Crystal record: Ba6AlPbSb (P-6)

Ba6AlPbSb was built from Ba6GaSb2 (P-62m; itself a constructed crystal) by replacing 50% of the Sb by Bi in an ordered pattern, then replacing Ga by Al, then replacing Bi by Pb.

Method
The geometry is from r2SCAN (VASP, 520 eV cutoff) under symmetry constraints. Values from PBEsol (VASP) and the machine-learned potential PET-OMat-S follow a separate relaxation.

Computing times, on virtual CPUs of a shared Intel Xeon server
Method | k-points | One run
r2SCAN (VASP) | 4×4×6 | not given
r2SCAN (GPAW) | 4×4×6 | 5.1 min on 8 CPUs
PBEsol (VASP) | 4×4×6 | not given
SCAN (VASP) | 4×4×6 | not given
r2SCAN-L (VASP) | 4×4×6 | not given
HSE06 (VASP) | 4×4×6 | not given
PET-OMat-S | n/a | under 1 s on 1 CPU
One run is the wall time to compute the 9-atom cell from scratch, at fixed geometry with those k-points, plus any analysis of its bands, orbitals and charges, which differs between methods. HSE06 (VASP) takes its exact exchange from every second k-point along each axis.

Structure
The crystal is hexagonal (P-6). Its primitive cell in extended XYZ format, in Å:
9
Lattice="9.1762 0 0 -4.5881 7.9468 0 0 0 5.4222" pbc="T T T"
Al 0 0 0
Pb 0 5.298 2.711
Sb 4.588 2.649 2.711
Ba -0.74 7.919 0
Ba 2.64 4.628 0
Ba -1.9 3.346 0
Ba 6.856 0.031 2.711
Ba 1.187 1.994 2.711
Ba 5.722 5.922 2.711

Stability
At 0 K, PET-OMat-S finds no imaginary vibration in a supercell of 18 atoms.

Properties
Property | Method and value
Formation energy (eV/atom) | r2SCAN gives −0.662, PBEsol gives −0.530, PET-OMat-S gives −0.487
Volume per atom (Å³) | r2SCAN gives 43.93, PBEsol gives 41.36, PET-OMat-S gives 44.87
Bulk modulus (GPa) | PET-OMat-S gives 20

It has no band gap in r2SCAN.